Relaxed structures from a DFT study of the I2 stacking fault on (0001) in a random hcp Ti0.5Zr0.5 alloy

They can include metastable forms and reference structures, such as a clean host or a free molecule. Learned potentials proposed many of the starting structures, and made any amorphous part.

The alloy (36 Ti and 36 Zr atoms, net moment 1.3 μB), relaxed in r2SCAN:
72
Lattice="9.3192 -5.3804 0 0 10.7609 0 1.5532 0.8967 14.6925" pbc="T T T"
Zr 1.369 6.231 1.145
Zr 9.368 -1.956 1.222
Ti 6.097 -1.845 1.231
Ti 3.16 -1.441 1.205
Ti 1.341 0.786 1.154
Zr 7.686 1.007 1.215
Ti 6.057 3.422 1.243
Zr 3.104 3.754 1.171
Ti 7.742 6.407 1.175
Ti 4.845 0.782 1.297
Zr 9.431 3.534 1.305
Zr 4.915 6.261 1.271
Zr 3.105 1.729 3.52
Ti 7.568 4.523 3.537
Zr 3.029 7.251 3.496
Ti 4.831 -0.969 3.642
Ti 7.685 -0.87 3.612
Zr 9.222 -3.714 3.724
Ti 9.262 1.654 3.745
Ti 6.362 1.798 3.744
Zr 4.738 4.332 3.719
Ti 6.324 7.299 3.67
Zr 1.657 9.905 3.682
Zr 1.554 4.512 3.838
Ti 9.237 -1.754 6.033
Ti 7.824 0.835 6.002
Ti 4.696 0.908 5.958
Zr 9.163 3.589 5.961
Zr 4.707 6.248 6.003
Ti 7.653 6.168 6.011
Ti 3.207 3.422 6.14
Ti 6.24 3.516 6.091
Zr 3.247 9.009 6.099
Zr 6.339 -1.754 6.196
Zr 1.611 0.998 6.222
Zr 1.577 6.325 6.383
Zr 6.165 1.682 8.439
Zr 9.154 -3.498 8.549
Ti 9.13 1.978 8.549
Ti 1.613 4.134 8.45
Ti 3.391 7.324 8.54
Ti 4.588 -0.812 8.55
Zr 8.06 -0.729 8.561
Ti 3.186 1.751 8.559
Zr 4.461 4.539 8.553
Zr 7.742 4.575 8.563
Ti 6.179 7.067 8.56
Zr 1.551 9.692 8.591
Zr 1.587 6.2 10.574
Zr 6.297 -1.834 10.904
Ti 4.746 6.37 10.947
Ti 1.482 0.916 10.963
Ti 2.998 3.446 10.981
Zr 6.119 3.666 10.988
Ti 7.871 6.398 11.049
Ti 9.477 -1.868 11.075
Zr 4.569 0.884 11.068
Zr 7.789 1.002 11.094
Ti 9.213 3.7 11.112
Zr 3.042 8.917 11.079
Zr 3.051 5.405 13.21
Ti 10.672 2.661 13.314
Ti 7.875 -2.603 13.419
Ti 1.59 2.571 13.366
Zr 6.255 5.521 13.363
Ti 3.047 -0.012 13.475
Zr 9.287 -0.05 13.526
Ti 7.663 2.73 13.487
Ti 6.227 0.012 13.561
Zr 9.316 5.412 13.569
Zr 4.728 8.229 13.613
Zr 4.651 2.557 13.689

The alloy (36 Ti and 36 Zr atoms, net moment 0.2 μB), relaxed in r2SCAN:
72
Lattice="9.3081 -5.3741 0 0 10.7481 0 -1.5514 -0.8957 14.7348" pbc="T T T"
Zr 4.597 -2.692 1.139
Zr 6.284 0.08 1.149
Ti 4.784 2.773 1.127
Ti 1.541 2.667 1.209
Zr 3.084 5.346 1.214
Zr 1.409 8.032 1.184
Zr 7.849 -2.756 1.289
Ti -0.055 -0.032 1.332
Zr 3.029 0.122 1.294
Ti 7.77 2.682 1.32
Ti 0.021 5.278 1.252
Ti 6.257 5.325 1.273
Ti 1.338 0.927 3.635
Ti 7.897 0.857 3.58
Zr 3.014 3.515 3.625
Ti 0 3.626 3.643
Zr 6.242 3.627 3.645
Ti 7.836 -4.571 3.737
Zr 3.044 -1.912 3.715
Zr 4.73 1.003 3.681
Ti 1.41 6.269 3.703
Ti 0.078 9.014 3.683
Zr 6.241 -1.795 3.752
Zr 4.751 6.256 3.799
Ti 7.794 -2.872 6.129
Zr 3.057 -0.067 6.106
Ti -0.054 -0.011 6.081
Zr 1.448 2.704 6.102
Zr 7.809 2.65 6.071
Ti 2.976 5.434 6.095
Ti 1.641 7.968 6.139
Ti 4.626 -2.709 6.175
Zr 6.256 0.035 6.176
Zr -0.05 5.354 6.179
Ti 6.389 5.445 6.21
Zr 4.601 2.885 6.265
Zr 6.25 -1.866 8.548
Zr 1.554 0.948 8.506
Ti 6.342 3.598 8.502
Zr 4.61 6.178 8.459
Zr 0.027 8.908 8.471
Ti 7.85 -4.421 8.573
Ti 4.744 0.89 8.558
Ti -0.146 3.601 8.591
Ti 1.47 6.258 8.587
Zr 3.113 -1.872 8.72
Ti 7.687 0.893 8.727
Zr 2.954 3.71 8.717
Ti 6.102 -0.143 11.021
Zr 4.836 2.633 10.961
Zr 7.825 2.722 11.047
Ti 0.084 5.31 10.964
Zr 6.121 5.374 10.966
Ti 3.026 5.656 11.005
Ti 1.422 7.873 11.034
Ti 4.825 -2.728 11.052
Ti 7.709 -2.492 11.07
Zr 0.165 -0.117 11.068
Zr 3.173 0.196 11.056
Zr 1.302 2.712 11.094
Zr 3.052 -1.801 13.288
Zr 7.858 -4.413 13.417
Ti 6.197 -1.781 13.442
Zr 7.7 0.739 13.414
Zr 3.099 3.639 13.38
Ti 1.424 6.234 13.375
Ti 4.679 0.933 13.531
Zr 4.627 6.289 13.494
Ti 1.626 0.986 13.632
Ti -0.083 3.58 13.567
Ti 0.087 8.991 13.569
Zr 6.292 3.545 13.667

The alloy (36 Ti and 36 Zr atoms, net moment 0.3 μB), relaxed in r2SCAN:
72
Lattice="9.3081 -5.3741 0 0 10.7481 0 0 -1.7914 14.7286" pbc="T T T"
Zr 4.598 0.984 1.028
Zr 0.047 3.659 1.093
Zr 3.038 -1.792 1.214
Zr 6.256 -1.804 1.229
Zr 7.796 1.002 1.202
Ti 2.972 3.619 1.218
Ti 6.229 3.622 1.21
Zr 4.626 6.128 1.178
Ti 1.493 0.924 1.286
Ti 1.578 6.335 1.308
Ti 0.114 9.068 1.272
Ti 7.851 -4.619 1.38
Ti 2.978 0.005 3.6
Ti 1.496 2.649 3.645
Zr 4.535 2.745 3.578
Zr 7.866 2.769 3.64
Ti 0.113 5.366 3.59
Ti 2.954 5.358 3.648
Zr 4.58 -2.763 3.708
Zr 7.86 -2.718 3.696
Ti 0.16 -0.023 3.689
Zr 6.152 0.091 3.723
Ti 1.594 8.023 3.729
Zr 6.249 5.364 3.887
Ti 1.517 -0.877 6.042
Ti 9.299 -3.758 6.134
Zr 4.565 -0.96 6.135
Zr 7.808 -0.898 6.149
Zr 9.305 1.745 6.115
Zr 3.007 1.77 6.067
Zr 1.517 4.473 6.139
Ti 4.481 4.517 6.127
Ti 3.23 7.04 6.128
Ti 6.204 -3.531 6.165
Zr 6.176 2.053 6.249
Ti 7.985 4.508 6.212
Zr 6.138 5.299 8.446
Zr 1.574 7.999 8.476
Zr 7.809 -2.768 8.59
Zr 3.136 0.04 8.562
Ti 6.29 -0.03 8.585
Ti 0.108 0.066 8.577
Ti 1.402 2.69 8.597
Ti 7.894 2.684 8.569
Ti 3.01 5.348 8.633
Zr 4.658 -2.76 8.712
Ti 9.238 -0.018 8.708
Zr 4.508 2.824 8.681
Zr 6.33 1.756 10.925
Zr 7.703 4.512 10.918
Ti 6.315 -3.624 11.018
Zr 1.645 -0.998 11.023
Ti 7.734 -0.985 10.994
Ti 1.566 4.421 10.953
Ti 3.007 6.99 11.035
Ti 9.285 -3.454 11.09
Zr 4.733 -0.775 11.147
Zr 2.899 1.843 11.055
Ti 4.568 4.695 11.055
Zr 0.077 7.126 11.074
Zr 4.615 -2.831 13.335
Ti 7.644 -2.589 13.385
Zr 4.637 2.512 13.425
Ti 2.988 5.331 13.421
Zr 0.033 -0.041 13.474
Ti 6.368 0.043 13.451
Ti 1.595 2.794 13.513
Zr 0.092 5.284 13.485
Zr 6.274 5.393 13.491
Ti 2.925 0.08 13.563
Zr 7.794 2.679 13.618
Ti 1.657 8.118 13.552

The alloy (36 Ti and 36 Zr atoms), relaxed in r2SCAN:
72
Lattice="9.3081 -5.3741 0 0 10.7481 0 1.5514 -0.8957 14.7225" pbc="T T T"
Zr 6.314 -1.789 1.207
Zr 9.373 -1.694 1.179
Zr 7.732 0.955 1.168
Zr 4.589 1.128 1.18
Ti 2.892 3.45 1.202
Ti 6.342 3.58 1.221
Zr 4.646 6.366 1.154
Zr 2.881 8.836 1.208
Ti 1.576 0.8 1.255
Ti 9.317 3.738 1.25
Ti 1.741 6.099 1.265
Ti 7.756 6.199 1.278
Ti 9.527 1.811 3.445
Zr 4.564 4.425 3.497
Ti 9.393 -3.607 3.598
Zr 4.486 -0.891 3.665
Zr 7.891 -0.943 3.725
Ti 1.501 -0.768 3.681
Zr 6.302 1.748 3.739
Ti 2.914 1.78 3.666
Ti 1.626 4.483 3.705
Zr 7.849 4.453 3.738
Ti 3.035 7.095 3.678
Zr 6.212 7.139 3.76
Ti 1.47 2.614 6.018
Zr 1.555 8.171 5.998
Ti 9.392 -5.251 6.071
Ti 7.832 -2.85 6.11
Zr 9.336 0.025 6.086
Ti 2.986 0.082 6.107
Zr 4.52 2.689 6.067
Ti 4.741 7.981 6.146
Zr 6.174 -0.166 6.166
Ti 6.188 5.429 6.157
Zr 3.126 5.41 6.287
Zr 7.756 2.758 6.358
Ti 1.556 0.965 8.468
Ti 9.497 3.672 8.543
Zr 7.747 6.151 8.547
Zr 3.125 8.857 8.511
Zr 6.208 -1.893 8.647
Zr 9.365 -1.792 8.581
Ti 7.832 0.798 8.643
Zr 4.706 0.958 8.572
Ti 2.953 3.476 8.591
Zr 5.958 3.738 8.639
Ti 1.378 6.339 8.634
Ti 4.654 6.324 8.666
Zr 7.795 2.733 10.883
Ti 3.032 5.327 10.899
Zr 9.35 -5.307 10.967
Ti 7.777 -2.647 11.025
Zr 3.129 -0.022 11.012
Zr 6.266 0.04 11.145
Ti 9.339 -0.012 11.052
Ti 1.516 2.768 11.073
Zr 4.501 2.778 11.121
Ti 6.092 5.501 11.097
Zr 1.634 7.961 11.062
Ti 4.664 7.971 11.13
Ti 9.27 -1.739 13.33
Zr 7.801 -4.437 13.407
Ti 7.85 0.922 13.435
Ti 4.549 6.19 13.358
Ti 3.155 -1.752 13.497
Zr 6.193 -1.842 13.509
Zr 1.627 0.911 13.549
Ti 4.555 0.903 13.546
Zr 9.341 3.548 13.535
Ti 3.091 3.662 13.458
Zr 6.197 3.436 13.581
Zr 1.701 6.201 13.557

The alloy (36 Ti and 36 Zr atoms, net moment 0.9 μB), relaxed in r2SCAN:
72
Lattice="9.3081 -5.3741 0 0 10.7481 0 -1.5514 0.8957 14.723" pbc="T T T"
Zr 6.238 -1.711 1.135
Zr 7.846 1.029 1.106
Ti 2.999 3.537 1.149
Ti 6.098 3.578 1.146
Zr 3.052 8.862 1.15
Ti 7.863 -4.449 1.194
Ti 1.445 0.79 1.213
Ti 1.591 6.19 1.216
Zr 4.544 0.952 1.278
Zr 0.07 3.514 1.303
Zr 4.598 6.182 1.287
Ti 0.146 8.899 1.322
Ti 1.713 -0.796 3.64
Ti 2.856 1.864 3.577
Zr 4.576 4.32 3.635
Ti 1.635 4.518 3.622
Zr 7.746 4.558 3.558
Ti 0.161 7.05 3.577
Zr 6.391 -3.525 3.694
Zr 4.615 -1.059 3.72
Zr 7.774 -0.818 3.724
Ti 0.108 1.614 3.661
Zr 6.374 1.879 3.682
Ti 2.944 7.199 3.687
Zr 0.113 8.973 5.902
Ti 1.531 0.844 5.983
Zr 4.536 0.877 6.021
Ti -0.061 3.467 6.025
Ti 4.677 6.399 5.978
Ti 3.049 8.917 6.125
Ti 7.712 -4.266 6.215
Ti 6.24 -1.843 6.21
Zr 3.179 3.601 6.156
Zr 1.605 6.205 6.151
Zr 7.804 0.941 6.251
Zr 6.335 3.732 6.312
Zr 1.475 2.69 8.398
Ti 6.186 5.579 8.435
Zr -0.118 10.717 8.416
Zr 4.589 8.062 8.471
Ti 7.794 -2.561 8.637
Zr 6.201 0.048 8.622
Ti 4.839 2.698 8.602
Ti -0.002 5.364 8.59
Ti 1.392 7.992 8.587
Zr 3.008 -0.042 8.692
Zr 3.137 5.408 8.751
Ti 7.767 2.567 8.878
Ti 7.696 -0.674 11.044
Zr 0.17 1.645 11.045
Zr 3.158 1.994 11.028
Zr 7.809 4.585 11.015
Ti 0.126 7.052 11.015
Zr 6.076 7.178 10.974
Ti 3.008 7.399 11.018
Ti 4.77 -0.93 11.07
Ti 6.086 1.657 11.123
Zr 1.29 4.431 11.09
Zr 4.874 4.384 11.05
Ti 1.396 9.629 11.058
Zr 3.073 0.041 13.312
Zr 7.816 -2.591 13.409
Ti 6.231 -0.005 13.447
Zr 7.888 2.704 13.393
Zr 3.02 5.349 13.39
Ti 1.503 7.957 13.441
Ti -0.097 5.43 13.522
Zr 4.579 8.042 13.51
Ti 0.013 0.011 13.575
Ti 1.503 2.658 13.603
Ti 4.588 2.659 13.553
Zr 6.294 5.305 13.694

The alloy (36 Ti and 36 Zr atoms), relaxed in r2SCAN:
72
Lattice="9.3081 -5.3741 0 0 10.7481 0 0 1.7914 14.7384" pbc="T T T"
Zr 6.311 -1.817 1.199
Ti 1.512 0.784 1.247
Zr 7.762 0.965 1.197
Zr 4.565 1.083 1.16
Ti 2.903 3.476 1.197
Zr 0.059 3.636 1.194
Ti 6.28 3.587 1.199
Zr 4.639 6.323 1.192
Zr 2.918 8.868 1.217
Ti 0.057 9.033 1.242
Ti 1.675 6.139 1.267
Ti 7.774 6.236 1.282
Zr 4.515 4.43 3.516
Ti 0.168 7.183 3.517
Zr 4.595 -0.947 3.638
Ti 0.106 1.748 3.631
Ti 2.932 1.759 3.596
Ti 1.513 4.469 3.65
Zr 7.861 4.466 3.618
Zr 6.182 1.847 3.673
Ti 3.011 7.143 3.682
Ti 1.585 9.866 3.678
Zr 7.845 -0.929 3.751
Zr 6.253 7.108 3.814
Ti 1.53 0.877 6.012
Zr 2.979 3.522 6.045
Ti 6.175 -1.755 6.107
Zr 4.598 0.853 6.131
Zr 7.805 0.987 6.136
Ti 0.008 3.376 6.076
Ti 4.49 6.301 6.077
Ti 7.97 6.267 6.117
Zr 0.053 8.932 6.114
Ti 3.21 8.861 6.091
Zr 6.185 3.802 6.162
Zr 1.508 6.243 6.154
Ti 0.032 1.753 8.427
Zr 6.222 7.084 8.368
Zr 7.85 -0.836 8.528
Zr 1.599 9.825 8.531
Zr 3.073 1.785 8.623
Ti 6.326 1.913 8.648
Ti 7.8 4.431 8.603
Zr 4.546 4.511 8.551
Ti 1.43 4.559 8.592
Ti 3.05 7.191 8.578
Zr 4.73 -0.906 8.667
Ti 0.011 7.206 8.729
Zr 7.715 -2.582 10.928
Ti 6.284 0.145 10.995
Zr 1.503 2.7 10.983
Ti 7.809 2.668 11.005
Zr 2.963 5.444 11.032
Zr 6.218 5.399 11.018
Ti 1.579 8.056 11.022
Zr 0.088 10.715 11.001
Ti 9.247 0.181 11.104
Zr 4.709 2.654 11.145
Ti 4.517 8.071 11.053
Ti 3.15 -0.141 11.161
Zr 6.209 -1.778 13.403
Ti 7.72 0.972 13.371
Ti 3.028 8.874 13.412
Zr 4.643 0.833 13.534
Ti 1.602 0.937 13.497
Zr 0.03 3.612 13.545
Ti 2.971 3.612 13.549
Ti 6.302 3.587 13.483
Ti 1.549 6.336 13.482
Zr 0.124 8.915 13.532
Zr 4.578 6.12 13.578
Zr 7.814 6.26 13.567

The alloy (36 Ti and 36 Zr atoms), relaxed in r2SCAN:
72
Lattice="9.3081 -5.3741 0 0 10.7481 0 1.5514 0.8957 14.7154" pbc="T T T"
Zr 7.673 0.942 1.13
Zr 6.399 -1.828 1.166
Zr 9.367 -1.619 1.195
Zr 4.562 1.165 1.236
Ti 2.833 3.433 1.199
Ti 6.37 3.579 1.219
Zr 4.671 6.424 1.231
Zr 2.853 8.845 1.225
Ti 1.599 0.79 1.253
Ti 9.312 3.789 1.278
Ti 1.803 6.096 1.277
Ti 7.708 6.191 1.269
Ti 9.495 1.777 3.461
Zr 4.554 4.405 3.487
Ti 9.413 -3.65 3.637
Zr 4.622 -1.003 3.601
Ti 2.897 1.778 3.644
Zr 6.264 1.897 3.711
Ti 1.518 4.53 3.695
Zr 7.804 4.516 3.705
Ti 1.619 9.918 3.709
Zr 7.806 -0.917 3.785
Ti 2.98 7.127 3.757
Zr 6.279 7.14 3.829
Zr 4.587 0.836 6.026
Zr 3.012 3.566 6.012
Zr 9.383 3.561 6.032
Ti 9.339 -1.986 6.055
Ti 1.493 0.876 6.051
Zr 7.791 0.951 6.113
Ti 4.526 6.332 6.078
Ti 7.934 6.345 6.131
Ti 3.169 8.885 6.062
Ti 6.166 -1.811 6.156
Zr 1.499 6.244 6.223
Zr 6.168 3.794 6.305
Ti 9.324 -3.57 8.483
Zr 3.151 1.864 8.544
Ti 7.972 4.542 8.539
Zr 6.211 7.011 8.488
Zr 4.642 -0.958 8.589
Zr 7.839 -0.939 8.551
Ti 6.248 1.696 8.581
Ti 9.12 1.845 8.588
Ti 1.427 4.349 8.561
Zr 4.413 4.653 8.597
Zr 1.594 9.72 8.55
Ti 3.129 7.228 8.651
Ti 1.457 6.227 10.756
Zr 6.253 3.572 10.855
Ti 6.188 -1.791 11.001
Ti 9.328 -1.711 10.972
Ti 7.784 0.754 11.009
Zr 1.531 0.933 10.984
Zr 7.704 6.286 11.001
Zr 4.691 0.866 11.093
Zr 9.351 3.402 11.078
Zr 3.04 3.771 11.114
Ti 4.565 6.482 11.102
Ti 3.16 8.893 11.134
Ti 9.412 0.098 13.227
Zr 7.828 -2.639 13.363
Ti 7.624 2.599 13.371
Ti 3.122 5.523 13.439
Ti 4.736 8.12 13.384
Ti 3.094 0.006 13.484
Ti 4.572 2.709 13.507
Zr 9.305 5.24 13.539
Zr 6.21 0.039 13.565
Zr 1.583 2.658 13.644
Zr 6.079 5.249 13.626
Zr 1.788 8.064 13.672
